Computed properties of Ba3BSbO3 (P63/mmc)

This crystal was modelled from Sr3BSbO3 (P63/mmc; itself a constructed crystal) by replacing Sr by Ba.

Method
Our DFT code relaxed the cell in r2SCAN, with our DFT code's soft PAW datasets, plane waves to 500 eV, Gaussian smearing of 0.02 eV. That geometry also served for the hybrid HSE06 (our DFT code).

Computing times, on virtual CPUs of a shared AMD EPYC server
Method | k-points | One run
r2SCAN (our DFT code) | 5×5×2 | 64 s on 1 CPU
mBJ (VASP) | 5×5×2 | not given
HSE06 (our DFT code) | 3×3×1 | 60 s on 1 CPU
r2SCAN0+SOC (our DFT code) | 3×3×1 | 3.3 min on 4 CPUs
One run is the wall time to compute the 16-atom cell from scratch, at fixed geometry with those k-points, plus any analysis of its bands, orbitals and charges, which differs between methods.

Spin-orbit coupling is left out of the properties listed below, though the crystal holds Sb. For the thermal conductivity, force constants were fitted to randomly displaced supercells, with k-meshes of their own, for the phonons' Boltzmann equation with three-phonon, four-phonon and isotope scattering. The crystal is perfect, ordered and at its 0 K volume, and conduction and scattering by electrons are left out. With r2SCAN or PBEsol, half of about 90 measured crystals came within a fifth and nine in ten within a factor of 2, not counting the softest and most anharmonic, for which no value is given. Heat that tunnels between modes is added, by Wigner's formula. A learned potential lacks long-range dipole forces, and is typically 10 to 25% from DFT.

Properties
Band gap (eV): r2SCAN gives 1.95, HSE06 gives 2.38
Formation energy (eV/atom): r2SCAN gives −2.537
Volume per atom (Å³): r2SCAN gives 24.81
Mean lattice thermal conductivity at 300 K (W/(m K)): r2SCAN gives 1.86

In r2SCAN the gap is indirect; the valence edge is mainly Sb p; the conduction edge is mainly Ba d. The machine-learned potential PET-OMat-S disagrees on the mean lattice thermal conductivity at 300 K, giving 1.02 W/(m K). r2SCAN0 typically makes a semiconductor's gap 0.7 eV too wide. The hybrid r2SCAN0+SOC in our DFT code disagrees on the band gap, giving 3.18 eV. TASK in the program GPAW has no result, as it didn't converge within the allowed steps.

Stability
At 0 K, r2SCAN finds no imaginary vibration at the zone centre.

Structure
The crystal is hexagonal (P63/mmc). Its primitive cell in POSCAR format:
Ba3BSbO3
1.0
5.5937 0 0
-2.7969 4.8443 0
0 0 14.6518
B O Ba Sb
2 6 6 2
Direct
0.3333 0.6667 0.25
0.6667 0.3333 0.75
0.4769 0.9538 0.25
0.5231 0.0462 0.75
0.5231 0.4769 0.75
0.4769 0.5231 0.25
0.0462 0.5231 0.25
0.9538 0.4769 0.75
0 0 0.25
0 0 0.75
0.3333 0.6667 0.6098
0.6667 0.3333 0.3902
0.6667 0.3333 0.1098
0.3333 0.6667 0.8902
0 0 0
0 0 0.5